Relaxed structures from a DFT study of an adlayer of CO on Ni(111)

They can include metastable forms and reference structures, such as a clean host or a free molecule. Learned potentials proposed many of the starting structures, and made any amorphous part.

A slab (C12Ni64O12, net moment 28.4 μB), relaxed in rev-vdW-DF2 with the first 32 atoms held:
88
Lattice="9.8909 0 0 -4.9455 8.5658 0 0 0 22.5" pbc="T T F"
Ni 0 0 6
Ni 2.473 0 6
Ni 4.946 0 6
Ni 7.418 0 6
Ni -1.236 2.141 6
Ni 1.236 2.141 6
Ni 3.709 2.141 6
Ni 6.182 2.141 6
Ni -2.473 4.283 6
Ni 0 4.283 6
Ni 2.473 4.283 6
Ni 4.946 4.283 6
Ni -3.709 6.424 6
Ni -1.236 6.424 6
Ni 1.236 6.424 6
Ni 3.709 6.424 6
Ni 0 1.428 8.019
Ni 2.473 1.428 8.019
Ni 4.946 1.428 8.019
Ni 7.418 1.428 8.019
Ni -1.236 3.569 8.019
Ni 1.236 3.569 8.019
Ni 3.709 3.569 8.019
Ni 6.182 3.569 8.019
Ni -2.473 5.71 8.019
Ni 0 5.71 8.019
Ni 2.473 5.71 8.019
Ni 4.946 5.71 8.019
Ni -3.709 7.852 8.019
Ni -1.236 7.852 8.019
Ni 1.236 7.852 8.019
Ni 3.709 7.852 8.019
Ni 1.238 0.709 10.034
Ni 3.714 0.711 10.036
Ni 6.184 0.709 10.034
Ni 8.66 0.711 10.036
Ni 0.007 2.851 10.037
Ni 2.478 2.856 10.034
Ni 4.953 2.851 10.037
Ni 7.424 2.856 10.034
Ni -1.234 4.992 10.034
Ni 1.241 4.994 10.036
Ni 3.711 4.992 10.034
Ni 6.187 4.994 10.036
Ni -2.466 7.134 10.037
Ni 0.005 7.139 10.034
Ni 2.48 7.134 10.037
Ni 4.951 7.139 10.034
Ni -1.228 2.139 12.116
Ni 1.245 2.137 12.115
Ni 3.718 2.139 12.116
Ni 6.19 2.137 12.115
Ni -2.465 4.279 12.073
Ni 0.007 4.278 12.116
Ni 2.48 4.279 12.072
Ni 4.953 4.278 12.116
Ni -3.701 6.421 12.116
Ni -1.228 6.42 12.115
Ni 1.245 6.421 12.115
Ni 3.717 6.42 12.115
Ni -4.938 8.562 12.073
Ni -2.465 8.561 12.116
Ni 0.007 8.562 12.073
Ni 2.48 8.561 12.116
C 2.483 1.423 13.453
C 7.428 1.423 13.453
C 0.009 2.85 13.451
C 4.955 2.851 13.451
C 0.009 5.705 13.453
C 4.955 5.706 13.453
C -2.464 7.134 13.451
C 2.482 7.134 13.451
C -2.462 4.278 13.836
C 2.483 4.279 13.835
C -4.935 8.56 13.835
C 0.01 8.561 13.835
O 2.483 1.423 14.628
O 7.428 1.423 14.629
O 0.011 2.85 14.627
O 4.956 2.851 14.627
O 0.01 5.706 14.629
O 4.955 5.706 14.629
O -2.463 7.133 14.627
O 2.482 7.133 14.627
O -2.463 4.279 14.977
O 2.483 4.279 14.977
O -4.936 8.561 14.977
O 0.01 8.561 14.977

A slab (C12Ni64O12, net moment 29.5 μB), relaxed in rev-vdW-DF2 with the first 32 atoms held:
88
Lattice="9.8909 0 0 -4.9455 8.5658 0 0 0 22.5" pbc="T T F"
Ni 0 0 6
Ni 2.473 0 6
Ni 4.946 0 6
Ni 7.418 0 6
Ni -1.236 2.141 6
Ni 1.236 2.141 6
Ni 3.709 2.141 6
Ni 6.182 2.141 6
Ni -2.473 4.283 6
Ni 0 4.283 6
Ni 2.473 4.283 6
Ni 4.946 4.283 6
Ni -3.709 6.424 6
Ni -1.236 6.424 6
Ni 1.236 6.424 6
Ni 3.709 6.424 6
Ni 0 1.428 8.019
Ni 2.473 1.428 8.019
Ni 4.946 1.428 8.019
Ni 7.418 1.428 8.019
Ni -1.236 3.569 8.019
Ni 1.236 3.569 8.019
Ni 3.709 3.569 8.019
Ni 6.182 3.569 8.019
Ni -2.473 5.71 8.019
Ni 0 5.71 8.019
Ni 2.473 5.71 8.019
Ni 4.946 5.71 8.019
Ni -3.709 7.852 8.019
Ni -1.236 7.852 8.019
Ni 1.236 7.852 8.019
Ni 3.709 7.852 8.019
Ni 1.236 0.721 10.045
Ni 3.714 0.711 10.009
Ni 6.181 0.721 10.045
Ni 8.659 0.711 10.009
Ni 2.469 2.841 10.044
Ni 7.414 2.841 10.044
Ni 0.018 2.85 10.041
Ni 4.963 2.85 10.041
Ni -1.237 5.004 10.045
Ni 1.241 4.994 10.009
Ni 3.708 5.004 10.045
Ni 6.186 4.994 10.009
Ni -2.455 7.133 10.041
Ni -0.004 7.124 10.044
Ni 2.491 7.133 10.041
Ni 4.941 7.124 10.044
Ni 2.479 0.002 12.042
Ni 7.424 0.002 12.042
Ni -1.215 2.137 12.041
Ni 3.73 2.137 12.041
Ni 0.006 4.285 12.042
Ni 4.952 4.285 12.042
Ni -3.688 6.42 12.041
Ni 1.258 6.42 12.041
Ni 2.477 4.265 12.051
Ni 7.423 4.265 12.052
Ni 0.004 8.548 12.051
Ni 4.95 8.548 12.052
Ni 1.245 2.13 12.391
Ni 6.19 2.13 12.391
Ni -1.228 6.413 12.391
Ni 3.718 6.413 12.391
C 2.019 0.785 13.61
C 6.965 0.785 13.61
C -0.308 2.118 13.61
C 4.638 2.118 13.61
C 2.013 3.471 13.615
C 6.958 3.471 13.615
C -0.453 5.068 13.61
C 4.492 5.068 13.61
C -2.781 6.4 13.61
C 2.165 6.401 13.61
C -0.46 7.754 13.615
C 4.485 7.754 13.615
O 2.066 0.696 14.77
O 7.012 0.696 14.769
O -0.407 2.12 14.769
O 4.538 2.12 14.769
O 2.065 3.553 14.774
O 7.011 3.554 14.774
O -0.406 4.979 14.769
O 4.539 4.979 14.769
O -2.88 6.403 14.769
O 2.066 6.403 14.769
O -0.407 7.836 14.774
O 4.538 7.836 14.774

A slab (C13Ni64O13, net moment 28.1 μB), relaxed in rev-vdW-DF2 with the first 32 atoms held:
90
Lattice="9.8909 0 0 -4.9455 8.5658 0 0 0 22.5" pbc="T T F"
Ni 0 0 6
Ni 2.473 0 6
Ni 4.946 0 6
Ni 7.418 0 6
Ni -1.236 2.141 6
Ni 1.236 2.141 6
Ni 3.709 2.141 6
Ni 6.182 2.141 6
Ni -2.473 4.283 6
Ni 0 4.283 6
Ni 2.473 4.283 6
Ni 4.946 4.283 6
Ni -3.709 6.424 6
Ni -1.236 6.424 6
Ni 1.236 6.424 6
Ni 3.709 6.424 6
Ni 0 1.428 8.019
Ni 2.473 1.428 8.019
Ni 4.946 1.428 8.019
Ni 7.418 1.428 8.019
Ni -1.236 3.569 8.019
Ni 1.236 3.569 8.019
Ni 3.709 3.569 8.019
Ni 6.182 3.569 8.019
Ni -2.473 5.71 8.019
Ni 0 5.71 8.019
Ni 2.473 5.71 8.019
Ni 4.946 5.71 8.019
Ni -3.709 7.852 8.019
Ni -1.236 7.852 8.019
Ni 1.236 7.852 8.019
Ni 3.709 7.852 8.019
Ni 1.238 0.71 10.042
Ni 3.706 0.707 10.026
Ni 6.184 0.726 10.03
Ni 8.664 0.709 10.025
Ni 4.959 2.848 10.031
Ni 7.409 2.848 10.031
Ni 0 2.858 10.03
Ni 2.476 2.857 10.03
Ni -1.231 4.993 10.029
Ni 3.71 4.993 10.03
Ni 6.185 5.003 10.026
Ni -2.475 7.139 10.044
Ni 0.005 7.135 10.029
Ni 2.47 7.137 10.03
Ni 4.95 7.139 10.042
Ni 1.24 4.995 10.056
Ni 4.963 0.012 12.075
Ni 7.417 0.015 12.074
Ni 1.243 2.138 12.084
Ni 3.736 2.134 12.074
Ni 8.641 2.139 12.074
Ni 4.962 4.262 12.074
Ni 7.414 4.263 12.076
Ni -1.228 6.42 12.087
Ni 3.715 6.42 12.084
Ni 2.494 0.003 12.187
Ni 9.884 0.005 12.186
Ni 6.189 2.138 12.177
Ni -0.007 4.272 12.189
Ni 2.494 4.27 12.187
Ni 1.244 6.436 12.188
Ni 6.188 6.405 12.187
C 3.878 0.799 13.446
C 8.507 0.803 13.444
C -1.388 3.477 13.446
C 3.87 3.472 13.445
C 6.185 4.808 13.446
C 1.247 8.03 13.446
C 1.246 0.853 13.484
C 1.241 3.422 13.484
C -0.117 5.781 13.487
C 2.605 5.776 13.484
C -2.343 7.061 13.486
C 4.827 7.064 13.484
C 6.189 2.137 13.979
O 3.877 0.798 14.617
O 8.507 0.804 14.615
O -1.388 3.476 14.617
O 3.87 3.472 14.615
O 6.184 4.809 14.617
O 1.25 8.03 14.617
O 1.247 0.844 14.651
O 1.24 3.433 14.652
O -0.106 5.775 14.654
O 2.595 5.771 14.652
O -2.352 7.066 14.653
O 4.836 7.068 14.651
O 6.189 2.137 15.116

A slab (C13Ni64O13, net moment 28.1 μB), relaxed in rev-vdW-DF2 with the first 32 atoms held:
90
Lattice="9.8909 0 0 -4.9455 8.5658 0 0 0 22.5" pbc="T T F"
Ni 0 0 6
Ni 2.473 0 6
Ni 4.946 0 6
Ni 7.418 0 6
Ni -1.236 2.141 6
Ni 1.236 2.141 6
Ni 3.709 2.141 6
Ni 6.182 2.141 6
Ni -2.473 4.283 6
Ni 0 4.283 6
Ni 2.473 4.283 6
Ni 4.946 4.283 6
Ni -3.709 6.424 6
Ni -1.236 6.424 6
Ni 1.236 6.424 6
Ni 3.709 6.424 6
Ni 0 1.428 8.019
Ni 2.473 1.428 8.019
Ni 4.946 1.428 8.019
Ni 7.418 1.428 8.019
Ni -1.236 3.569 8.019
Ni 1.236 3.569 8.019
Ni 3.709 3.569 8.019
Ni 6.182 3.569 8.019
Ni -2.473 5.71 8.019
Ni 0 5.71 8.019
Ni 2.473 5.71 8.019
Ni 4.946 5.71 8.019
Ni -3.709 7.852 8.019
Ni -1.236 7.852 8.019
Ni 1.236 7.852 8.019
Ni 3.709 7.852 8.019
Ni 1.237 0.71 10.03
Ni 3.713 0.72 10.026
Ni 6.187 0.711 10.029
Ni -0.003 2.854 10.03
Ni 2.477 2.856 10.042
Ni 4.943 2.857 10.044
Ni 7.424 2.853 10.029
Ni -1.234 5.009 10.032
Ni 1.246 4.991 10.025
Ni 3.711 4.993 10.042
Ni 6.178 4.99 10.026
Ni -2.459 7.13 10.032
Ni -0.01 7.13 10.032
Ni 2.473 7.141 10.03
Ni 4.949 7.14 10.03
Ni 8.658 0.712 10.056
Ni 1.242 2.138 12.084
Ni 6.189 2.138 12.087
Ni -2.457 4.296 12.076
Ni -0.004 4.297 12.074
Ni -3.683 6.419 12.074
Ni 1.222 6.42 12.074
Ni 3.715 6.422 12.084
Ni -2.455 8.546 12.074
Ni -0.003 8.546 12.076
Ni 3.716 2.122 12.187
Ni -1.23 2.153 12.188
Ni 2.465 4.287 12.186
Ni 4.965 4.287 12.187
Ni -1.23 6.421 12.185
Ni -4.924 8.554 12.187
Ni 2.466 8.555 12.188
C 3.715 0.525 13.446
C -1.231 3.748 13.446
C 1.085 5.084 13.444
C 6.348 5.086 13.446
C -3.547 7.759 13.445
C 1.084 7.757 13.446
C 0.13 1.496 13.484
C 7.299 1.496 13.487
C 2.355 2.779 13.484
C 5.075 2.781 13.486
C 3.716 5.137 13.484
C 3.715 7.706 13.484
C -1.23 6.421 13.99
O 3.715 0.527 14.617
O -1.229 3.748 14.617
O 1.086 5.084 14.615
O 6.346 5.086 14.617
O -3.548 7.759 14.615
O 1.086 7.756 14.617
O 0.12 1.492 14.652
O 7.31 1.49 14.654
O 2.363 2.784 14.651
O 5.066 2.786 14.653
O 3.716 5.128 14.651
O 3.714 7.716 14.652
O -1.23 6.421 15.126

A slab (C13Ni64O13, net moment 28.1 μB), relaxed in rev-vdW-DF2 with the first 32 atoms held:
90
Lattice="9.8909 0 0 -4.9455 8.5658 0 0 0 22.5" pbc="T T F"
Ni 0 0 6
Ni 2.473 0 6
Ni 4.946 0 6
Ni 7.418 0 6
Ni -1.236 2.141 6
Ni 1.236 2.141 6
Ni 3.709 2.141 6
Ni 6.182 2.141 6
Ni -2.473 4.283 6
Ni 0 4.283 6
Ni 2.473 4.283 6
Ni 4.946 4.283 6
Ni -3.709 6.424 6
Ni -1.236 6.424 6
Ni 1.236 6.424 6
Ni 3.709 6.424 6
Ni 0 1.428 8.019
Ni 2.473 1.428 8.019
Ni 4.946 1.428 8.019
Ni 7.418 1.428 8.019
Ni -1.236 3.569 8.019
Ni 1.236 3.569 8.019
Ni 3.709 3.569 8.019
Ni 6.182 3.569 8.019
Ni -2.473 5.71 8.019
Ni 0 5.71 8.019
Ni 2.473 5.71 8.019
Ni 4.946 5.71 8.019
Ni -3.709 7.852 8.019
Ni -1.236 7.852 8.019
Ni 1.236 7.852 8.019
Ni 3.709 7.852 8.019
Ni 3.711 0.71 10.03
Ni 6.187 0.72 10.026
Ni 8.661 0.71 10.028
Ni 0.006 2.852 10.028
Ni 2.471 2.853 10.03
Ni 4.951 2.855 10.042
Ni 7.417 2.856 10.044
Ni -1.239 4.99 10.027
Ni 1.239 5.009 10.032
Ni 3.719 4.991 10.025
Ni 6.184 4.992 10.042
Ni -2.468 7.139 10.03
Ni 0.015 7.13 10.032
Ni 2.464 7.13 10.031
Ni 4.946 7.141 10.03
Ni 1.241 0.711 10.056
Ni -1.225 2.135 12.087
Ni 3.718 2.136 12.084
Ni 0.018 4.294 12.076
Ni 2.471 4.295 12.074
Ni -3.7 6.42 12.084
Ni -1.207 6.418 12.075
Ni 3.698 6.417 12.074
Ni 0.022 8.545 12.075
Ni 2.474 8.543 12.075
Ni 6.193 2.121 12.187
Ni 1.246 2.151 12.188
Ni -2.45 4.285 12.187
Ni 4.941 4.285 12.186
Ni 1.246 6.419 12.184
Ni -2.448 8.552 12.187
Ni 4.942 8.552 12.188
C 6.195 0.521 13.446
C 1.246 3.745 13.446
C -1.065 5.085 13.446
C 3.563 5.079 13.444
C -1.067 7.757 13.445
C 3.564 7.752 13.446
C -0.114 1.492 13.487
C 2.608 1.494 13.484
C 4.834 2.775 13.483
C 7.554 2.779 13.486
C 6.193 5.134 13.483
C -3.696 7.702 13.484
C 1.249 6.417 13.989
O 6.197 0.523 14.617
O 1.248 3.744 14.617
O -1.067 5.085 14.617
O 3.564 5.077 14.614
O -1.067 7.758 14.616
O 3.567 7.75 14.616
O -0.103 1.485 14.654
O 2.598 1.489 14.652
O 4.843 2.779 14.651
O 7.546 2.784 14.653
O 6.194 5.124 14.651
O -3.696 7.713 14.652
O 1.251 6.416 15.125

A slab (C13Ni64O13, net moment 28.1 μB), relaxed in rev-vdW-DF2 with the first 32 atoms held:
90
Lattice="9.8909 0 0 -4.9455 8.5658 0 0 0 22.5" pbc="T T F"
Ni 0 0 6
Ni 2.473 0 6
Ni 4.946 0 6
Ni 7.418 0 6
Ni -1.236 2.141 6
Ni 1.236 2.141 6
Ni 3.709 2.141 6
Ni 6.182 2.141 6
Ni -2.473 4.283 6
Ni 0 4.283 6
Ni 2.473 4.283 6
Ni 4.946 4.283 6
Ni -3.709 6.424 6
Ni -1.236 6.424 6
Ni 1.236 6.424 6
Ni 3.709 6.424 6
Ni 0 1.428 8.019
Ni 2.473 1.428 8.019
Ni 4.946 1.428 8.019
Ni 7.418 1.428 8.019
Ni -1.236 3.569 8.019
Ni 1.236 3.569 8.019
Ni 3.709 3.569 8.019
Ni 6.182 3.569 8.019
Ni -2.473 5.71 8.019
Ni 0 5.71 8.019
Ni 2.473 5.71 8.019
Ni 4.946 5.71 8.019
Ni -3.709 7.852 8.019
Ni -1.236 7.852 8.019
Ni 1.236 7.852 8.019
Ni 3.709 7.852 8.019
Ni 1.227 0.705 10.032
Ni 3.709 0.716 10.03
Ni 6.185 0.715 10.03
Ni 8.668 0.706 10.032
Ni 0.005 2.861 10.026
Ni 2.478 2.852 10.029
Ni 7.419 2.851 10.03
Ni -1.232 4.997 10.042
Ni 1.234 4.998 10.044
Ni 3.715 4.994 10.029
Ni 6.179 4.995 10.03
Ni -2.464 7.132 10.025
Ni 0.002 7.134 10.042
Ni 2.469 7.132 10.026
Ni 4.947 7.151 10.032
Ni 4.949 2.853 10.056
Ni -1.216 2.122 12.075
Ni 1.236 2.119 12.076
Ni -2.467 4.278 12.084
Ni 2.481 4.278 12.087
Ni -3.715 6.436 12.074
Ni 3.723 6.438 12.076
Ni -2.486 8.558 12.074
Ni 0.007 8.562 12.084
Ni 2.499 8.562 12.074
Ni 3.703 2.128 12.188
Ni 6.204 2.13 12.187
Ni 0.008 4.263 12.187
Ni 4.951 4.294 12.188
Ni -1.244 6.427 12.186
Ni 1.256 6.429 12.187
Ni -4.939 8.561 12.186
C 2.325 1.326 13.446
C 7.585 1.339 13.445
C 0.013 2.665 13.446
C 4.946 5.888 13.446
C -2.626 7.219 13.444
C 2.637 7.232 13.446
C 4.956 1.28 13.484
C 3.589 3.633 13.487
C 6.311 3.639 13.484
C -1.351 4.916 13.484
C 1.369 4.924 13.486
C 0.004 7.277 13.484
C -4.938 8.561 13.991
O 2.327 1.324 14.617
O 7.585 1.34 14.616
O 0.014 2.667 14.617
O 4.947 5.887 14.617
O -2.626 7.217 14.615
O 2.635 7.233 14.617
O 4.956 1.29 14.652
O 3.599 3.626 14.654
O 6.301 3.635 14.652
O -1.342 4.92 14.651
O 1.361 4.93 14.653
O 0.004 7.268 14.651
O -4.938 8.561 15.127

A slab (C14Ni64O14, net moment 28.1 μB), relaxed in rev-vdW-DF2 with the first 32 atoms held:
92
Lattice="9.8909 0 0 -4.9455 8.5658 0 0 0 22.5" pbc="T T F"
Ni 0 0 6
Ni 2.473 0 6
Ni 4.946 0 6
Ni 7.418 0 6
Ni -1.236 2.141 6
Ni 1.236 2.141 6
Ni 3.709 2.141 6
Ni 6.182 2.141 6
Ni -2.473 4.283 6
Ni 0 4.283 6
Ni 2.473 4.283 6
Ni 4.946 4.283 6
Ni -3.709 6.424 6
Ni -1.236 6.424 6
Ni 1.236 6.424 6
Ni 3.709 6.424 6
Ni 0 1.428 8.019
Ni 2.473 1.428 8.019
Ni 4.946 1.428 8.019
Ni 7.418 1.428 8.019
Ni -1.236 3.569 8.019
Ni 1.236 3.569 8.019
Ni 3.709 3.569 8.019
Ni 6.182 3.569 8.019
Ni -2.473 5.71 8.019
Ni 0 5.71 8.019
Ni 2.473 5.71 8.019
Ni 4.946 5.71 8.019
Ni -3.709 7.852 8.019
Ni -1.236 7.852 8.019
Ni 1.236 7.852 8.019
Ni 3.709 7.852 8.019
Ni 3.715 0.698 10.04
Ni 6.18 0.705 10.022
Ni 8.672 0.709 10.014
Ni -0.004 2.864 10.028
Ni 2.468 2.853 10.009
Ni 4.946 2.854 10.031
Ni 7.411 2.867 10.044
Ni 1.225 5 10.009
Ni 3.735 4.991 9.999
Ni -0.018 7.125 10.048
Ni 2.46 7.113 10.006
Ni 4.975 7.138 10.032
Ni 1.259 0.706 10.062
Ni -1.24 5.011 10.08
Ni 6.204 4.996 10.058
Ni -2.443 7.138 10.066
Ni 2.506 4.328 12.006
Ni 3.73 6.414 12.024
Ni 2.51 8.505 12.014
Ni 3.679 2.13 12.06
Ni 6.151 2.092 12.131
Ni 8.63 2.13 12.065
Ni 1.207 2.172 12.13
Ni 0.022 4.319 12.118
Ni -3.599 6.412 12.122
Ni 1.197 6.417 12.083
Ni 0.024 8.515 12.121
Ni 4.976 4.28 12.174
Ni -4.911 8.548 12.178
Ni -2.389 4.292 12.273
Ni -2.387 8.526 12.268
Ni -1.061 6.411 13.302
C 6.33 0.432 13.409
C 1.391 3.822 13.406
C 3.611 5.123 13.403
C 3.607 7.7 13.408
C -0.179 1.52 13.461
C 2.442 1.581 13.451
C 4.77 2.736 13.455
C 7.387 2.673 13.457
C 6.243 5.106 13.498
C -3.651 7.715 13.495
C -0.96 4.531 13.723
C -0.962 8.289 13.725
C 0.856 6.41 13.869
O 6.421 0.433 14.573
O -0.187 1.531 14.628
O 2.365 1.627 14.614
O 7.311 2.627 14.619
O 4.754 2.725 14.622
O 1.481 3.821 14.569
O 3.605 5.131 14.571
O 3.604 7.691 14.576
O 6.175 5.072 14.671
O -3.716 7.75 14.669
O 4.08 0.087 14.839
O -0.86 4.167 14.837
O 1.21 6.409 14.973
C -1.68 6.41 15.206
O -1.713 6.408 16.338

A slab (C14Ni64O14, net moment 28.6 μB), relaxed in rev-vdW-DF2 with the first 32 atoms held:
92
Lattice="9.8909 0 0 -4.9455 8.5658 0 0 0 22.5" pbc="T T F"
Ni 0 0 6
Ni 2.473 0 6
Ni 4.946 0 6
Ni 7.418 0 6
Ni -1.236 2.141 6
Ni 1.236 2.141 6
Ni 3.709 2.141 6
Ni 6.182 2.141 6
Ni -2.473 4.283 6
Ni 0 4.283 6
Ni 2.473 4.283 6
Ni 4.946 4.283 6
Ni -3.709 6.424 6
Ni -1.236 6.424 6
Ni 1.236 6.424 6
Ni 3.709 6.424 6
Ni 0 1.428 8.019
Ni 2.473 1.428 8.019
Ni 4.946 1.428 8.019
Ni 7.418 1.428 8.019
Ni -1.236 3.569 8.019
Ni 1.236 3.569 8.019
Ni 3.709 3.569 8.019
Ni 6.182 3.569 8.019
Ni -2.473 5.71 8.019
Ni 0 5.71 8.019
Ni 2.473 5.71 8.019
Ni 4.946 5.71 8.019
Ni -3.709 7.852 8.019
Ni -1.236 7.852 8.019
Ni 1.236 7.852 8.019
Ni 3.709 7.852 8.019
Ni 1.246 0.721 9.984
Ni 3.717 0.738 10.023
Ni 6.195 0.711 10.004
Ni 8.65 0.703 9.995
Ni 0.025 2.862 10.018
Ni 7.415 2.856 10.023
Ni -1.233 4.992 10.034
Ni -2.477 7.13 9.999
Ni 0.02 7.126 10.042
Ni 4.928 7.114 10.02
Ni 2.508 2.869 10.055
Ni 4.928 2.854 10.057
Ni 1.242 5.012 10.093
Ni 3.704 4.988 10.074
Ni 6.172 4.975 10.054
Ni 2.461 7.115 10.092
Ni 0.025 0.001 12.004
Ni 2.484 0.023 12.027
Ni 4.973 0.029 12.013
Ni -1.192 2.107 12.006
Ni 1.3 2.138 12.005
Ni 6.146 2.117 12.061
Ni -0.006 4.282 12.126
Ni -3.703 6.427 12.077
Ni -1.216 6.471 12.057
Ni 2.504 8.546 12.123
Ni 4.887 4.214 12.249
Ni -2.457 4.254 12.179
Ni 2.416 4.294 12.197
Ni 3.693 6.397 12.196
Ni 1.183 6.477 13.038
Ni 3.575 2.105 13.135
C -1.174 8.049 13.307
C 6.171 0.678 13.365
C 8.836 0.751 13.374
C -1.079 3.281 13.435
C -3.745 7.984 13.365
C 6.151 3.324 13.484
C -2.023 5.613 13.481
C 5.138 5.731 13.463
C 1.06 4.661 13.64
C 3.491 3.908 13.73
C 1.772 1.95 13.76
C 2.865 6.852 13.806
O 6.225 0.674 14.549
O 8.857 0.767 14.542
O -3.731 7.982 14.534
O -1.234 8.051 14.496
O -1.126 3.232 14.599
O -2.037 5.646 14.646
O 5.292 5.735 14.619
O 6.216 3.318 14.655
O 1.357 1.908 14.846
O 1.024 4.387 14.784
O 3.464 4.218 14.864
C 0.614 6.808 14.874
O 3.158 7.008 14.925
C 4.067 1.76 14.961
O 0.557 6.787 16.008
O 4.1 1.743 16.096

A slab (C14Ni64O14, net moment 28.1 μB), relaxed in rev-vdW-DF2 with the first 32 atoms held:
92
Lattice="9.8909 0 0 -4.9455 8.5658 0 0 0 22.5" pbc="T T F"
Ni 0 0 6
Ni 2.473 0 6
Ni 4.946 0 6
Ni 7.418 0 6
Ni -1.236 2.141 6
Ni 1.236 2.141 6
Ni 3.709 2.141 6
Ni 6.182 2.141 6
Ni -2.473 4.283 6
Ni 0 4.283 6
Ni 2.473 4.283 6
Ni 4.946 4.283 6
Ni -3.709 6.424 6
Ni -1.236 6.424 6
Ni 1.236 6.424 6
Ni 3.709 6.424 6
Ni 0 1.428 8.019
Ni 2.473 1.428 8.019
Ni 4.946 1.428 8.019
Ni 7.418 1.428 8.019
Ni -1.236 3.569 8.019
Ni 1.236 3.569 8.019
Ni 3.709 3.569 8.019
Ni 6.182 3.569 8.019
Ni -2.473 5.71 8.019
Ni 0 5.71 8.019
Ni 2.473 5.71 8.019
Ni 4.946 5.71 8.019
Ni -3.709 7.852 8.019
Ni -1.236 7.852 8.019
Ni 1.236 7.852 8.019
Ni 3.709 7.852 8.019
Ni 3.687 0.702 10.047
Ni 6.164 0.69 10.006
Ni 8.679 0.714 10.032
Ni 2.474 2.841 10.039
Ni 4.938 2.848 10.021
Ni 7.431 2.851 10.014
Ni -1.246 5.007 10.027
Ni 1.226 4.996 10.008
Ni 3.704 4.996 10.031
Ni 6.169 5.01 10.043
Ni -0.017 7.144 10.009
Ni 2.493 7.133 10
Ni 1.262 0.715 10.067
Ni 0.018 2.849 10.062
Ni 4.962 7.138 10.058
Ni -2.482 7.153 10.078
Ni 6.204 2.084 12.014
Ni 1.254 6.472 12.007
Ni 2.48 8.559 12.024
Ni 3.716 2.092 12.117
Ni 4.9 4.235 12.128
Ni -0.046 4.318 12.127
Ni 2.427 4.274 12.058
Ni 7.378 4.276 12.064
Ni -1.231 6.464 12.116
Ni -4.851 8.557 12.119
Ni -0.053 8.561 12.087
Ni -1.218 2.128 12.177
Ni 3.725 6.424 12.173
Ni 1.305 2.107 12.265
Ni -3.643 6.437 12.27
Ni -2.32 8.557 13.299
C 7.292 1.278 13.408
C 5.073 2.579 13.406
C 1.185 3.731 13.449
C 0.131 5.971 13.405
C 2.35 7.269 13.403
C 0.034 1.297 13.491
C -1.437 3.664 13.46
C 6.131 4.818 13.454
C 3.513 4.883 13.454
C 4.983 7.251 13.494
C 2.723 1.87 13.719
C -2.22 6.679 13.72
C -0.401 8.557 13.873
O 7.289 1.27 14.576
O 5.16 2.58 14.57
O -1.445 3.676 14.627
O 1.106 3.776 14.611
O 6.053 4.772 14.616
O 3.497 4.872 14.621
O 0.22 5.969 14.568
O 2.345 7.276 14.571
O -0.031 1.331 14.665
O 4.915 7.218 14.667
O 2.819 2.234 14.833
O -2.122 6.315 14.834
O -0.054 8.558 14.978
C -2.94 8.557 15.197
O -2.98 8.557 16.329

A slab (C14Ni64O14, net moment 28.7 μB), relaxed in rev-vdW-DF2 with the first 32 atoms held:
92
Lattice="9.8909 0 0 -4.9455 8.5658 0 0 0 22.5" pbc="T T F"
Ni 0 0 6
Ni 2.473 0 6
Ni 4.946 0 6
Ni 7.418 0 6
Ni -1.236 2.141 6
Ni 1.236 2.141 6
Ni 3.709 2.141 6
Ni 6.182 2.141 6
Ni -2.473 4.283 6
Ni 0 4.283 6
Ni 2.473 4.283 6
Ni 4.946 4.283 6
Ni -3.709 6.424 6
Ni -1.236 6.424 6
Ni 1.236 6.424 6
Ni 3.709 6.424 6
Ni 0 1.428 8.019
Ni 2.473 1.428 8.019
Ni 4.946 1.428 8.019
Ni 7.418 1.428 8.019
Ni -1.236 3.569 8.019
Ni 1.236 3.569 8.019
Ni 3.709 3.569 8.019
Ni 6.182 3.569 8.019
Ni -2.473 5.71 8.019
Ni 0 5.71 8.019
Ni 2.473 5.71 8.019
Ni 4.946 5.71 8.019
Ni -3.709 7.852 8.019
Ni -1.236 7.852 8.019
Ni 1.236 7.852 8.019
Ni 3.709 7.852 8.019
Ni 1.256 0.694 10.019
Ni 3.682 0.702 10.016
Ni 6.159 0.705 9.988
Ni 8.664 0.72 10.018
Ni -0.006 2.877 10.048
Ni 2.465 2.852 9.989
Ni 4.943 2.867 9.989
Ni 7.427 2.876 10.025
Ni 3.712 5.002 10.027
Ni 0 7.119 10.03
Ni 2.475 7.127 10.022
Ni 4.962 7.128 10.049
Ni -1.218 4.994 10.101
Ni 1.22 4.985 10.07
Ni 6.204 5.012 10.062
Ni -2.455 7.146 10.11
Ni 7.385 0.03 12.002
Ni 1.222 2.097 12.01
Ni 3.707 2.112 12.024
Ni 6.167 2.134 12.003
Ni -0.062 8.563 11.996
Ni 0.051 0.014 12.065
Ni 8.638 2.167 12.126
Ni 2.465 4.22 12.057
Ni 4.946 4.274 12.082
Ni 1.255 6.42 12.12
Ni -2.454 4.306 12.195
Ni -1.168 6.407 12.195
Ni 3.704 6.45 12.178
Ni -3.645 6.482 12.259
Ni 0.07 4.224 13.034
Ni 2.614 0.025 13.133
C 2.419 2.651 13.304
C 7.246 1.382 13.373
C 0.017 1.451 13.365
C 4.99 2.712 13.363
C 2.326 7.418 13.428
C 6.002 4.964 13.471
C 3.275 5.087 13.476
C 4.992 7.376 13.492
C 0.19 6.036 13.638
C -2.244 6.789 13.729
C 4.42 0.176 13.754
C -1.614 3.835 13.795
O 7.227 1.364 14.54
O -0.034 1.46 14.549
O 2.479 2.644 14.493
O 4.977 2.711 14.532
O 5.85 4.957 14.627
O 3.284 5.054 14.643
O 2.372 7.467 14.592
O 4.921 7.381 14.662
O 4.833 0.221 14.841
O 0.227 6.311 14.782
O -1.902 3.684 14.917
C 0.636 3.893 14.869
O -2.212 6.478 14.863
C 2.124 0.373 14.96
O 0.694 3.914 16.003
O 2.093 0.39 16.094
